Relaxed structures from a DFT study of the reaction O-H* + AlMe3 → O-AlMe2* + CH4 (first ligand exchange) on Si(100)-(2×1), with one OH and one H on each dimer, and every OH on the same side of the row

They can include metastable forms, forms that only their symmetry keeps from distorting, and reference structures, such as a clean host or a free molecule. Many lattices were held, and may come from another functional. Learned potentials proposed many of the starting structures, and made any amorphous part.

A slab (1 Al, 3 C, 33 H, 4 O and 56 Si atoms), relaxed in r2SCAN+rVV10 with the first 32 atoms held:
97
Lattice="10.8715 0 0 0 10.8715 0 0 0 27.5" pbc="T T F"
H 0.806 0.806 6.006
H 6.239 0.804 6
H 1.912 1.912 6.006
H 7.35 1.914 6
H 3.524 3.524 6.006
H 8.957 3.522 6
H 4.63 4.63 6.006
H 10.068 4.632 6
H 0.804 6.239 6
H 6.242 6.242 6.006
H 7.348 7.348 6.006
H 1.914 7.35 6
H 3.522 8.957 6
H 8.959 8.959 6.006
H 4.632 10.068 6
H 10.066 10.066 6.006
Si 0 0 6.928
Si 5.436 0 6.928
Si 2.718 2.718 6.928
Si 8.154 2.718 6.928
Si 0 5.436 6.928
Si 5.436 5.436 6.928
Si 2.718 8.154 6.928
Si 8.154 8.154 6.928
Si 4.077 1.359 8.287
Si 9.513 1.359 8.287
Si 1.359 4.077 8.287
Si 6.795 4.077 8.287
Si 4.077 6.795 8.287
Si 9.513 6.795 8.287
Si 1.359 9.513 8.287
Si 6.795 9.513 8.287
Si 8.128 0.02 9.642
Si 5.447 2.692 9.643
Si 10.851 2.744 9.641
Si 8.178 5.426 9.643
Si 2.693 5.456 9.643
Si 0.017 8.122 9.641
Si 5.416 8.18 9.644
Si 2.752 10.854 9.64
Si 1.377 1.372 10.909
Si 4.059 4.065 10.925
Si 6.801 6.81 10.926
Si 9.495 9.493 10.914
Si 6.781 1.349 11.074
Si 9.519 4.09 11.072
Si 1.355 6.789 11.079
Si 4.088 9.521 11.082
Si 5.457 5.409 12.204
Si 0.042 10.83 12.173
Si 2.704 2.721 12.281
Si 8.14 8.168 12.286
Si 8.145 2.724 12.433
Si 0.002 5.435 12.498
Si 2.727 8.15 12.454
Si 5.439 10.87 12.51
Si 9.607 1.271 13.58
Si 6.732 4.137 13.709
Si 4.16 6.7 13.652
Si 9.44 6.864 13.745
Si 1.305 9.575 13.705
Si 4.008 1.434 13.753
Si 1.41 4.013 13.797
Si 6.842 9.444 13.818
Si 2.211 0.491 14.942
Si 0.451 2.148 14.912
Si 4.941 3.238 14.94
Si 7.652 5.915 14.944
Si 10.395 8.658 14.935
Si 8.728 10.402 14.876
Si 3.241 4.965 14.952
Si 5.896 7.584 14.965
H 2.535 0.116 16.349
H 5.333 2.908 16.34
H 8.008 5.512 16.335
H 10.769 8.34 16.342
O 8.484 0.219 16.434
O 10.563 2.308 16.406
H 5.359 10.669 16.43
O 2.834 5.467 16.478
O 5.226 7.799 16.468
H 9.097 0.963 16.62
H 3.409 6.154 16.841
H 8.038 8.051 17.044
H 0.189 2.679 17.143
H 5.745 8.31 17.106
C 5.593 10.832 17.492
H 5.343 1.007 17.704
C 7.986 8.55 18.023
Al 7.48 10.472 17.986
H 4.87 10.229 18.056
H 8.991 8.445 18.451
H 7.33 7.926 18.645
H 8.207 1.834 19.069
C 8.296 0.773 19.338
H 9.363 0.567 19.494
H 7.819 0.672 20.32

A slab (1 Al, 3 C, 33 H, 4 O and 56 Si atoms), relaxed in r2SCAN+rVV10 with the first 32 atoms held:
97
Lattice="10.8715 0 0 0 10.8715 0 0 0 27.5" pbc="T T F"
H 0.806 0.806 6.006
H 6.239 0.804 6
H 1.912 1.912 6.006
H 7.35 1.914 6
H 3.524 3.524 6.006
H 8.957 3.522 6
H 4.63 4.63 6.006
H 10.068 4.632 6
H 0.804 6.239 6
H 6.242 6.242 6.006
H 7.348 7.348 6.006
H 1.914 7.35 6
H 3.522 8.957 6
H 8.959 8.959 6.006
H 4.632 10.068 6
H 10.066 10.066 6.006
Si 0 0 6.928
Si 5.436 0 6.928
Si 2.718 2.718 6.928
Si 8.154 2.718 6.928
Si 0 5.436 6.928
Si 5.436 5.436 6.928
Si 2.718 8.154 6.928
Si 8.154 8.154 6.928
Si 4.077 1.359 8.287
Si 9.513 1.359 8.287
Si 1.359 4.077 8.287
Si 6.795 4.077 8.287
Si 4.077 6.795 8.287
Si 9.513 6.795 8.287
Si 1.359 9.513 8.287
Si 6.795 9.513 8.287
Si 8.131 0.026 9.641
Si 5.463 2.706 9.644
Si 10.849 2.737 9.644
Si 8.172 5.402 9.641
Si 2.698 5.46 9.642
Si 0.03 8.139 9.641
Si 5.411 8.177 9.641
Si 2.728 10.848 9.645
Si 1.341 1.347 10.931
Si 4.084 4.088 10.925
Si 6.783 6.78 10.911
Si 9.527 9.53 10.913
Si 6.803 1.37 11.077
Si 9.506 4.063 11.08
Si 1.37 6.803 11.075
Si 4.069 9.51 11.073
Si 2.747 2.686 12.212
Si 8.191 8.117 12.181
Si 10.844 0.015 12.287
Si 5.426 5.452 12.275
Si 5.433 0.005 12.446
Si 0.01 5.43 12.443
Si 8.168 2.7 12.506
Si 2.721 8.159 12.495
Si 1.439 3.984 13.645
Si 6.916 9.453 13.602
Si 4.014 1.411 13.732
Si 6.726 4.14 13.725
Si 9.476 6.862 13.699
Si 1.285 9.587 13.731
Si 9.558 1.28 13.836
Si 4.131 6.744 13.804
Si 6.041 7.683 14.848
Si 2.206 0.507 14.943
Si 4.935 3.217 14.934
Si 3.185 4.878 14.932
Si 7.686 5.93 14.902
Si 10.377 8.645 14.939
Si 0.528 2.253 14.959
Si 8.609 10.298 15.008
H 2.561 0.135 16.342
H 5.28 2.888 16.347
H 8.006 5.633 16.332
H 10.746 8.234 16.326
O 0.184 2.792 16.486
O 2.535 5.098 16.462
O 5.899 8.282 16.482
O 7.987 10.44 16.487
H 7.947 2.637 16.799
H 0.77 3.496 16.796
H 4.886 0.548 16.94
H 5.846 7.574 17.139
H 3.146 5.259 17.187
Al 6.76 9.768 17.537
C 5.276 0.117 17.869
C 8.089 2.824 17.865
H 8.734 3.693 17.996
H 8.564 1.95 18.31
H 7.121 3.002 18.335
H 4.432 10.506 18.375
H 5.587 0.96 18.497
H 8.19 7.868 18.561
C 7.459 8.591 18.944
H 6.678 8.018 19.463
H 7.973 9.161 19.726

A slab (1 Al, 3 C, 33 H, 4 O and 56 Si atoms), relaxed in r2SCAN+rVV10 with the first 32 atoms held:
97
Lattice="10.8715 0 0 0 10.8715 0 0 0 27.5" pbc="T T F"
H 0.806 0.806 6.005
H 6.239 0.804 6
H 1.912 1.912 6.005
H 7.35 1.914 6
H 3.524 3.524 6.005
H 8.957 3.522 6
H 4.63 4.63 6.005
H 10.068 4.632 6
H 0.804 6.239 6
H 6.242 6.242 6.005
H 7.348 7.348 6.005
H 1.914 7.35 6
H 3.522 8.957 6
H 8.959 8.959 6.005
H 4.632 10.068 6
H 10.066 10.066 6.005
Si 0 0 6.928
Si 5.436 0 6.928
Si 2.718 2.718 6.928
Si 8.154 2.718 6.928
Si 0 5.436 6.928
Si 5.436 5.436 6.928
Si 2.718 8.154 6.928
Si 8.154 8.154 6.928
Si 4.077 1.359 8.287
Si 9.513 1.359 8.287
Si 1.359 4.077 8.287
Si 6.795 4.077 8.287
Si 4.077 6.795 8.287
Si 9.513 6.795 8.287
Si 1.359 9.513 8.287
Si 6.795 9.513 8.287
Si 8.128 0.02 9.641
Si 5.447 2.691 9.643
Si 10.851 2.744 9.64
Si 8.178 5.426 9.642
Si 2.693 5.455 9.643
Si 0.016 8.122 9.64
Si 5.415 8.18 9.643
Si 2.752 10.853 9.639
Si 1.377 1.372 10.908
Si 4.059 4.064 10.924
Si 6.801 6.81 10.925
Si 9.495 9.493 10.914
Si 6.781 1.348 11.074
Si 9.519 4.09 11.071
Si 1.355 6.789 11.078
Si 4.087 9.521 11.081
Si 5.458 5.409 12.202
Si 0.043 10.829 12.172
Si 2.705 2.72 12.281
Si 8.14 8.167 12.286
Si 8.145 2.723 12.432
Si 0.002 5.434 12.496
Si 2.728 8.149 12.453
Si 5.439 10.869 12.51
Si 9.608 1.271 13.577
Si 6.732 4.136 13.707
Si 4.16 6.699 13.65
Si 9.441 6.863 13.743
Si 1.306 9.575 13.704
Si 4.008 1.433 13.755
Si 1.41 4.012 13.794
Si 6.842 9.442 13.819
Si 2.21 0.491 14.942
Si 0.451 2.148 14.91
Si 4.94 3.239 14.94
Si 7.653 5.913 14.941
Si 10.395 8.658 14.933
Si 8.729 10.403 14.872
Si 3.241 4.964 14.95
Si 5.896 7.58 14.964
H 5.332 2.912 16.34
H 8.011 5.508 16.332
H 10.769 8.341 16.341
H 2.528 0.116 16.35
O 8.488 0.22 16.431
O 10.565 2.309 16.406
H 5.382 10.666 16.361
O 2.834 5.466 16.477
O 5.224 7.789 16.466
H 9.102 0.962 16.62
H 3.41 6.151 16.84
H 8.035 8.045 17.023
H 0.191 2.687 17.139
H 5.745 8.297 17.107
C 5.588 10.826 17.429
H 5.335 1.001 17.636
C 7.979 8.545 18.001
H 4.848 10.224 17.972
Al 7.463 10.466 17.964
H 8.985 8.451 18.429
H 7.332 7.915 18.626
H 8.108 1.825 19.102
C 8.245 0.762 19.34
H 9.321 0.597 19.478
H 7.786 0.612 20.325

A slab (1 Al, 3 C, 33 H, 4 O and 56 Si atoms), relaxed in r2SCAN+rVV10 with the first 32 atoms held:
97
Lattice="10.8715 0 0 0 10.8715 0 0 0 27.5" pbc="T T F"
H 0.806 0.806 6.005
H 6.239 0.804 6
H 1.912 1.912 6.005
H 7.35 1.914 6
H 3.524 3.524 6.005
H 8.957 3.522 6
H 4.63 4.63 6.005
H 10.068 4.632 6
H 0.804 6.239 6
H 6.242 6.242 6.005
H 7.348 7.348 6.005
H 1.914 7.35 6
H 3.522 8.957 6
H 8.959 8.959 6.005
H 4.632 10.068 6
H 10.066 10.066 6.005
Si 0 0 6.928
Si 5.436 0 6.928
Si 2.718 2.718 6.928
Si 8.154 2.718 6.928
Si 0 5.436 6.928
Si 5.436 5.436 6.928
Si 2.718 8.154 6.928
Si 8.154 8.154 6.928
Si 4.077 1.359 8.287
Si 9.513 1.359 8.287
Si 1.359 4.077 8.287
Si 6.795 4.077 8.287
Si 4.077 6.795 8.287
Si 9.513 6.795 8.287
Si 1.359 9.513 8.287
Si 6.795 9.513 8.287
Si 8.128 0.02 9.641
Si 5.447 2.691 9.643
Si 10.851 2.744 9.64
Si 8.178 5.426 9.642
Si 2.694 5.455 9.643
Si 0.017 8.122 9.64
Si 5.415 8.18 9.643
Si 2.752 10.854 9.639
Si 1.379 1.372 10.908
Si 4.06 4.064 10.925
Si 6.801 6.81 10.924
Si 9.496 9.493 10.913
Si 6.781 1.347 11.074
Si 9.519 4.09 11.07
Si 1.355 6.789 11.078
Si 4.087 9.521 11.082
Si 5.458 5.409 12.202
Si 0.043 10.83 12.171
Si 2.706 2.719 12.282
Si 8.139 8.167 12.284
Si 8.145 2.723 12.431
Si 0.002 5.434 12.495
Si 2.727 8.15 12.454
Si 5.438 10.87 12.511
Si 9.608 1.272 13.576
Si 4.159 6.7 13.649
Si 6.732 4.136 13.707
Si 9.441 6.863 13.741
Si 1.305 9.575 13.705
Si 4.008 1.433 13.758
Si 1.41 4.012 13.793
Si 6.841 9.441 13.817
Si 2.208 0.491 14.943
Si 0.451 2.149 14.909
Si 4.939 3.242 14.94
Si 3.238 4.966 14.949
Si 7.655 5.912 14.939
Si 10.393 8.658 14.933
Si 8.729 10.401 14.867
Si 5.897 7.577 14.963
H 5.332 2.925 16.342
H 8.015 5.513 16.331
H 10.76 8.342 16.343
H 5.388 10.662 16.266
H 2.52 0.117 16.353
O 8.483 0.221 16.424
O 10.568 2.312 16.405
O 2.832 5.471 16.475
O 5.232 7.777 16.469
H 9.098 0.959 16.619
H 3.413 6.152 16.839
H 0.194 2.693 17.137
H 8.013 8.047 17.089
H 5.766 8.262 17.115
C 5.557 10.835 17.34
H 5.288 1.01 17.528
H 4.803 10.23 17.862
Al 7.417 10.499 17.94
C 7.948 8.585 18.046
H 8.954 8.522 18.479
H 7.307 7.973 18.696
H 8.021 1.89 19.042
C 8.161 0.833 19.304
H 9.236 0.678 19.464
H 7.686 0.7 20.283

A slab (1 Al, 3 C, 33 H, 4 O and 56 Si atoms), relaxed in r2SCAN+rVV10 with the first 32 atoms held:
97
Lattice="10.8715 0 0 0 10.8715 0 0 0 27.5" pbc="T T F"
H 0.806 0.806 6.005
H 6.239 0.804 6
H 1.912 1.912 6.005
H 7.35 1.914 6
H 3.524 3.524 6.005
H 8.957 3.522 6
H 4.63 4.63 6.005
H 10.068 4.632 6
H 0.804 6.239 6
H 6.242 6.242 6.005
H 7.348 7.348 6.005
H 1.914 7.35 6
H 3.522 8.957 6
H 8.959 8.959 6.005
H 4.632 10.068 6
H 10.066 10.066 6.005
Si 0 0 6.928
Si 5.436 0 6.928
Si 2.718 2.718 6.928
Si 8.154 2.718 6.928
Si 0 5.436 6.928
Si 5.436 5.436 6.928
Si 2.718 8.154 6.928
Si 8.154 8.154 6.928
Si 4.077 1.359 8.287
Si 9.513 1.359 8.287
Si 1.359 4.077 8.287
Si 6.795 4.077 8.287
Si 4.077 6.795 8.287
Si 9.513 6.795 8.287
Si 1.359 9.513 8.287
Si 6.795 9.513 8.287
Si 8.128 0.021 9.642
Si 5.449 2.688 9.639
Si 10.849 2.744 9.64
Si 8.177 5.43 9.645
Si 2.692 5.458 9.642
Si 0.011 8.124 9.64
Si 5.415 8.179 9.645
Si 2.754 10.853 9.639
Si 1.377 1.37 10.905
Si 4.064 4.064 10.913
Si 6.804 6.816 10.932
Si 9.49 9.493 10.919
Si 6.78 1.347 11.076
Si 9.517 4.091 11.071
Si 1.351 6.793 11.075
Si 4.089 9.522 11.084
Si 5.465 5.399 12.196
Si 0.049 10.822 12.171
Si 2.703 2.729 12.266
Si 8.127 8.184 12.304
Si 8.145 2.723 12.434
Si 10.869 5.441 12.492
Si 2.722 8.152 12.452
Si 5.442 10.868 12.517
Si 9.612 1.265 13.566
Si 4.159 6.692 13.624
Si 4.001 1.439 13.735
Si 6.732 4.132 13.719
Si 9.435 6.871 13.741
Si 1.302 9.572 13.719
Si 1.418 4.025 13.782
Si 6.838 9.46 13.865
Si 2.21 0.502 14.938
Si 0.454 2.168 14.887
Si 4.934 3.229 14.942
Si 3.247 4.97 14.946
Si 7.649 5.923 14.943
Si 10.389 8.65 14.949
Si 8.745 10.423 14.915
Si 5.871 7.567 14.962
H 2.555 0.141 16.344
H 5.314 2.863 16.339
H 8.007 5.538 16.341
H 10.762 8.289 16.344
O 8.614 0.324 16.45
O 10.544 2.383 16.363
H 9.151 1.151 16.459
O 2.855 5.499 16.464
O 5.148 7.697 16.452
H 3.437 6.199 16.796
H 0.18 2.653 17.136
H 5.721 8.034 17.165
H 7.71 8.391 17.295
H 6.423 9.541 17.81
H 0.334 10.567 17.8
C 7.378 9.074 18.091
Al 8.654 10.574 18.319
C 10.569 10.175 18.606
H 10.797 9.105 18.678
H 6.948 1.576 18.919
H 8.592 2.194 19.032
H 7.218 8.476 18.993
C 7.968 1.311 19.223
H 0.063 10.636 19.532
H 7.949 1.188 20.312

A slab (1 Al, 3 C, 33 H, 4 O and 56 Si atoms), relaxed in r2SCAN+rVV10 with the first 32 atoms held:
97
Lattice="10.8715 0 0 0 10.8715 0 0 0 27.5" pbc="T T F"
H 0.806 0.806 6.006
H 6.239 0.804 6
H 1.912 1.912 6.006
H 7.35 1.914 6
H 3.524 3.524 6.006
H 8.957 3.522 6
H 4.63 4.63 6.006
H 10.068 4.632 6
H 0.804 6.239 6
H 6.242 6.242 6.006
H 7.348 7.348 6.006
H 1.914 7.35 6
H 3.522 8.957 6
H 8.959 8.959 6.006
H 4.632 10.068 6
H 10.066 10.066 6.006
Si 0 0 6.928
Si 5.436 0 6.928
Si 2.718 2.718 6.928
Si 8.154 2.718 6.928
Si 0 5.436 6.928
Si 5.436 5.436 6.928
Si 2.718 8.154 6.928
Si 8.154 8.154 6.928
Si 4.077 1.359 8.287
Si 9.513 1.359 8.287
Si 1.359 4.077 8.287
Si 6.795 4.077 8.287
Si 4.077 6.795 8.287
Si 9.513 6.795 8.287
Si 1.359 9.513 8.287
Si 6.795 9.513 8.287
Si 8.128 0.021 9.641
Si 5.447 2.692 9.644
Si 10.851 2.744 9.641
Si 8.178 5.426 9.643
Si 2.694 5.456 9.644
Si 0.017 8.122 9.641
Si 5.415 8.18 9.644
Si 2.752 10.854 9.64
Si 1.378 1.373 10.909
Si 4.06 4.065 10.926
Si 6.801 6.81 10.926
Si 9.495 9.493 10.914
Si 6.781 1.348 11.075
Si 9.519 4.091 11.072
Si 1.355 6.789 11.08
Si 4.087 9.521 11.082
Si 5.458 5.41 12.205
Si 0.043 10.83 12.172
Si 2.704 2.721 12.283
Si 8.14 8.168 12.285
Si 8.145 2.724 12.433
Si 0.002 5.435 12.498
Si 2.727 8.15 12.455
Si 5.438 10.87 12.511
Si 9.607 1.271 13.577
Si 6.733 4.137 13.709
Si 4.159 6.7 13.653
Si 9.441 6.865 13.744
Si 1.305 9.576 13.706
Si 4.008 1.434 13.757
Si 1.41 4.013 13.797
Si 6.841 9.443 13.818
Si 2.209 0.491 14.944
Si 0.449 2.147 14.911
Si 4.941 3.239 14.942
Si 7.654 5.915 14.943
Si 10.393 8.66 14.935
Si 8.726 10.404 14.873
Si 3.241 4.964 14.953
Si 5.897 7.581 14.966
H 5.334 2.912 16.341
H 8.011 5.513 16.334
H 10.767 8.341 16.342
H 2.524 0.118 16.354
O 8.478 0.23 16.427
O 10.561 2.307 16.405
H 5.363 10.659 16.371
O 2.833 5.466 16.479
O 5.231 7.79 16.471
H 9.093 0.97 16.614
H 3.41 6.15 16.845
H 8.04 8.072 17.048
H 0.183 2.685 17.14
H 5.75 8.3 17.109
C 5.572 10.826 17.437
H 5.308 0.999 17.641
C 7.987 8.577 18.024
H 4.842 10.217 17.986
Al 7.454 10.492 17.968
H 8.997 8.49 18.446
H 7.346 7.947 18.656
H 8.077 1.884 19.051
C 8.225 0.829 19.316
H 9.303 0.677 19.454
H 7.77 0.7 20.305

A slab (1 Al, 2 C, 29 H, 4 O and 56 Si atoms), relaxed in r2SCAN+rVV10 with the first 32 atoms held:
92
Lattice="10.8715 0 0 0 10.8715 0 0 0 27.5" pbc="T T F"
H 0.806 0.806 6.005
H 6.239 0.804 6
H 1.912 1.912 6.005
H 7.35 1.914 6
H 3.524 3.524 6.005
H 8.957 3.522 6
H 4.63 4.63 6.005
H 10.068 4.632 6
H 0.804 6.239 6
H 6.242 6.242 6.005
H 7.348 7.348 6.005
H 1.914 7.35 6
H 3.522 8.957 6
H 8.959 8.959 6.005
H 4.632 10.068 6
H 10.066 10.066 6.005
Si 0 0 6.928
Si 5.436 0 6.928
Si 2.718 2.718 6.928
Si 8.154 2.718 6.928
Si 0 5.436 6.928
Si 5.436 5.436 6.928
Si 2.718 8.154 6.928
Si 8.154 8.154 6.928
Si 4.077 1.359 8.287
Si 9.513 1.359 8.287
Si 1.359 4.077 8.287
Si 6.795 4.077 8.287
Si 4.077 6.795 8.287
Si 9.513 6.795 8.287
Si 1.359 9.513 8.287
Si 6.795 9.513 8.287
Si 8.134 0.023 9.646
Si 5.473 2.694 9.638
Si 10.846 2.74 9.642
Si 8.167 5.411 9.643
Si 2.695 5.461 9.639
Si 0.018 8.147 9.645
Si 5.412 8.176 9.643
Si 2.736 10.84 9.639
Si 1.346 1.342 10.91
Si 4.093 4.082 10.899
Si 6.786 6.792 10.925
Si 9.518 9.53 10.939
Si 6.807 1.363 11.085
Si 9.5 4.07 11.076
Si 1.359 6.807 11.068
Si 4.076 9.509 11.079
Si 2.763 2.675 12.173
Si 8.174 8.131 12.23
Si 10.862 0.025 12.285
Si 5.426 5.433 12.256
Si 10.866 5.443 12.44
Si 8.166 2.709 12.506
Si 2.712 8.157 12.485
Si 5.447 10.864 12.464
Si 1.431 3.959 13.576
Si 4.013 1.409 13.711
Si 6.725 4.149 13.73
Si 9.453 6.851 13.733
Si 6.871 9.422 13.688
Si 1.292 9.592 13.737
Si 9.596 1.319 13.824
Si 4.131 6.73 13.76
Si 3.176 4.857 14.837
Si 2.223 0.511 14.944
Si 4.931 3.203 14.925
Si 7.653 5.936 14.948
Si 10.374 8.653 14.94
Si 0.571 2.29 14.991
Si 5.946 7.657 14.955
Si 8.631 10.338 14.951
H 2.625 0.136 16.333
H 5.256 2.868 16.342
H 8.015 5.565 16.348
H 10.735 8.29 16.344
O 2.482 5.12 16.41
O 0.4 2.952 16.454
O 5.463 8.097 16.483
O 8.011 10.601 16.479
H 2.915 5.801 16.943
H 6.017 8.758 16.916
H 8.583 0.168 17.116
H 10.451 5.955 17.487
Al 1.26 4.013 17.562
H 3.206 2.392 18.051
C 0.133 5.44 18.281
C 2.571 3.053 18.653
H 0.699 6.206 18.825
H 10.257 5.053 18.983
H 3.243 3.724 19.202
H 2.087 2.417 19.404

A slab (1 Al, 2 C, 29 H, 4 O and 56 Si atoms), relaxed in r2SCAN+rVV10 with the first 32 atoms held:
92
Lattice="10.8715 0 0 0 10.8715 0 0 0 27.5" pbc="T T F"
H 0.806 0.806 6.005
H 6.239 0.804 6
H 1.912 1.912 6.005
H 7.35 1.914 6
H 3.524 3.524 6.005
H 8.957 3.522 6
H 4.63 4.63 6.005
H 10.068 4.632 6
H 0.804 6.239 6
H 6.242 6.242 6.005
H 7.348 7.348 6.005
H 1.914 7.35 6
H 3.522 8.957 6
H 8.959 8.959 6.005
H 4.632 10.068 6
H 10.066 10.066 6.005
Si 0 0 6.928
Si 5.436 0 6.928
Si 2.718 2.718 6.928
Si 8.154 2.718 6.928
Si 0 5.436 6.928
Si 5.436 5.436 6.928
Si 2.718 8.154 6.928
Si 8.154 8.154 6.928
Si 4.077 1.359 8.287
Si 9.513 1.359 8.287
Si 1.359 4.077 8.287
Si 6.795 4.077 8.287
Si 4.077 6.795 8.287
Si 9.513 6.795 8.287
Si 1.359 9.513 8.287
Si 6.795 9.513 8.287
Si 8.134 0.023 9.646
Si 5.473 2.694 9.637
Si 10.846 2.741 9.642
Si 8.167 5.411 9.643
Si 2.695 5.461 9.639
Si 0.018 8.147 9.645
Si 5.411 8.176 9.642
Si 2.735 10.841 9.639
Si 1.344 1.342 10.911
Si 4.093 4.081 10.899
Si 6.786 6.793 10.924
Si 9.518 9.532 10.939
Si 6.807 1.363 11.085
Si 9.5 4.071 11.076
Si 1.36 6.808 11.068
Si 4.074 9.51 11.078
Si 2.762 2.674 12.173
Si 8.174 8.131 12.226
Si 10.86 0.026 12.288
Si 5.426 5.433 12.254
Si 10.866 5.444 12.44
Si 8.166 2.709 12.507
Si 2.711 8.158 12.485
Si 5.446 10.865 12.462
Si 1.431 3.96 13.576
Si 4.013 1.409 13.711
Si 6.725 4.15 13.729
Si 9.453 6.853 13.73
Si 6.872 9.422 13.683
Si 1.291 9.593 13.74
Si 9.595 1.321 13.828
Si 4.132 6.731 13.757
Si 3.178 4.859 14.836
Si 2.222 0.512 14.947
Si 4.932 3.204 14.925
Si 7.654 5.937 14.945
Si 10.371 8.653 14.941
Si 0.572 2.294 14.995
Si 5.947 7.658 14.951
Si 8.627 10.338 14.95
H 2.624 0.138 16.335
H 5.262 2.865 16.34
H 8.02 5.566 16.344
H 10.732 8.284 16.344
O 2.481 5.13 16.406
O 0.407 2.961 16.457
O 5.464 8.101 16.478
O 7.995 10.597 16.474
H 2.904 5.821 16.934
H 6.011 8.772 16.904
H 8.55 0.188 17.11
Al 1.302 3.992 17.568
H 10.486 5.929 17.615
H 3.267 2.362 17.952
C 0.203 5.395 18.37
C 2.651 3.008 18.589
H 0.789 6.148 18.911
H 3.34 3.668 19.13
H 10.36 4.985 19.093
H 2.194 2.355 19.341

A slab (1 Al, 2 C, 29 H, 4 O and 56 Si atoms), relaxed in r2SCAN+rVV10 with the first 32 atoms held:
92
Lattice="10.8715 0 0 0 10.8715 0 0 0 27.5" pbc="T T F"
H 0.806 0.806 6.005
H 6.239 0.804 6
H 1.912 1.912 6.005
H 7.35 1.914 6
H 3.524 3.524 6.005
H 8.957 3.522 6
H 4.63 4.63 6.005
H 10.068 4.632 6
H 0.804 6.239 6
H 6.242 6.242 6.005
H 7.348 7.348 6.005
H 1.914 7.35 6
H 3.522 8.957 6
H 8.959 8.959 6.005
H 4.632 10.068 6
H 10.066 10.066 6.005
Si 0 0 6.928
Si 5.436 0 6.928
Si 2.718 2.718 6.928
Si 8.154 2.718 6.928
Si 0 5.436 6.928
Si 5.436 5.436 6.928
Si 2.718 8.154 6.928
Si 8.154 8.154 6.928
Si 4.077 1.359 8.287
Si 9.513 1.359 8.287
Si 1.359 4.077 8.287
Si 6.795 4.077 8.287
Si 4.077 6.795 8.287
Si 9.513 6.795 8.287
Si 1.359 9.513 8.287
Si 6.795 9.513 8.287
Si 8.132 0.026 9.642
Si 5.461 2.707 9.643
Si 10.848 2.739 9.645
Si 8.174 5.399 9.639
Si 2.695 5.461 9.644
Si 0.032 8.137 9.638
Si 5.411 8.176 9.639
Si 2.725 10.85 9.644
Si 1.339 1.349 10.934
Si 4.08 4.088 10.926
Si 6.786 6.777 10.903
Si 9.531 9.526 10.909
Si 6.803 1.376 11.076
Si 9.508 4.066 11.084
Si 1.362 6.799 11.08
Si 4.065 9.509 11.068
Si 2.741 2.692 12.218
Si 8.199 8.107 12.17
Si 10.842 0.014 12.286
Si 5.429 5.45 12.267
Si 5.432 0.004 12.433
Si 8.166 2.71 12.511
Si 0.004 5.429 12.464
Si 2.714 8.16 12.491
Si 6.915 9.439 13.566
Si 4.018 1.412 13.723
Si 1.439 3.984 13.67
Si 6.727 4.157 13.734
Si 9.462 6.864 13.718
Si 1.279 9.586 13.736
Si 9.551 1.274 13.83
Si 4.127 6.736 13.786
Si 6.009 7.704 14.842
Si 2.215 0.507 14.941
Si 4.946 3.207 14.935
Si 3.2 4.877 14.944
Si 7.667 5.952 14.942
Si 10.362 8.657 14.947
Si 0.515 2.242 14.967
Si 8.576 10.303 14.997
H 2.601 0.128 16.336
H 5.298 2.85 16.343
H 10.745 8.251 16.332
H 8 5.614 16.355
O 5.741 8.379 16.431
O 0.124 2.754 16.491
O 2.591 5.133 16.482
O 7.902 10.46 16.452
H 4.839 8.692 16.582
H 0.697 3.443 16.85
H 3.229 5.296 17.184
H 4.943 0.301 17.619
Al 6.928 9.527 17.578
H 8.615 7.601 17.893
C 5.485 10.588 18.374
C 7.973 8.197 18.553
H 4.743 9.996 18.923
H 5.882 0.446 19.09
H 7.348 7.491 19.112
H 8.642 8.674 19.28

A slab (1 Al, 2 C, 29 H, 4 O and 56 Si atoms), relaxed in r2SCAN+rVV10 with the first 32 atoms held:
92
Lattice="10.8715 0 0 0 10.8715 0 0 0 27.5" pbc="T T F"
H 0.806 0.806 6.006
H 6.239 0.804 6
H 1.912 1.912 6.006
H 7.35 1.914 6
H 3.524 3.524 6.006
H 8.957 3.522 6
H 4.63 4.63 6.006
H 10.068 4.632 6
H 0.804 6.239 6
H 6.242 6.242 6.006
H 7.348 7.348 6.006
H 1.914 7.35 6
H 3.522 8.957 6
H 8.959 8.959 6.006
H 4.632 10.068 6
H 10.066 10.066 6.006
Si 0 0 6.928
Si 5.436 0 6.928
Si 2.718 2.718 6.928
Si 8.154 2.718 6.928
Si 0 5.436 6.928
Si 5.436 5.436 6.928
Si 2.718 8.154 6.928
Si 8.154 8.154 6.928
Si 4.077 1.359 8.287
Si 9.513 1.359 8.287
Si 1.359 4.077 8.287
Si 6.795 4.077 8.287
Si 4.077 6.795 8.287
Si 9.513 6.795 8.287
Si 1.359 9.513 8.287
Si 6.795 9.513 8.287
Si 8.134 0.023 9.646
Si 5.473 2.695 9.638
Si 10.846 2.741 9.642
Si 8.167 5.411 9.643
Si 2.695 5.461 9.64
Si 0.019 8.147 9.645
Si 5.412 8.176 9.643
Si 2.735 10.841 9.64
Si 1.344 1.342 10.911
Si 4.094 4.082 10.899
Si 6.786 6.792 10.924
Si 9.519 9.53 10.939
Si 6.808 1.364 11.085
Si 9.5 4.07 11.076
Si 1.36 6.807 11.068
Si 4.075 9.509 11.078
Si 2.763 2.675 12.172
Si 8.176 8.13 12.226
Si 10.86 0.026 12.288
Si 5.426 5.434 12.256
Si 10.866 5.443 12.44
Si 8.166 2.709 12.508
Si 2.712 8.157 12.486
Si 5.446 10.865 12.461
Si 1.431 3.959 13.576
Si 4.013 1.408 13.709
Si 6.725 4.15 13.731
Si 9.453 6.852 13.732
Si 6.872 9.421 13.68
Si 1.291 9.592 13.738
Si 9.594 1.32 13.827
Si 4.132 6.732 13.761
Si 3.177 4.856 14.836
Si 2.224 0.51 14.944
Si 4.932 3.202 14.923
Si 7.653 5.938 14.947
Si 10.372 8.654 14.941
Si 8.627 10.336 14.949
Si 0.573 2.289 14.992
Si 5.949 7.661 14.953
H 2.629 0.139 16.333
H 5.254 2.863 16.341
H 8.014 5.567 16.347
H 10.734 8.291 16.344
O 2.484 5.119 16.409
O 0.405 2.95 16.456
O 5.475 8.112 16.48
O 7.991 10.588 16.472
H 2.926 5.789 16.949
H 6.015 8.798 16.892
H 8.555 0.153 17.119
H 10.45 5.964 17.447
Al 1.251 4.022 17.564
H 3.196 2.41 18.087
C 0.114 5.452 18.256
C 2.562 3.085 18.674
H 0.669 6.221 18.808
H 10.222 5.07 18.944
H 3.236 3.767 19.207
H 2.079 2.468 19.441
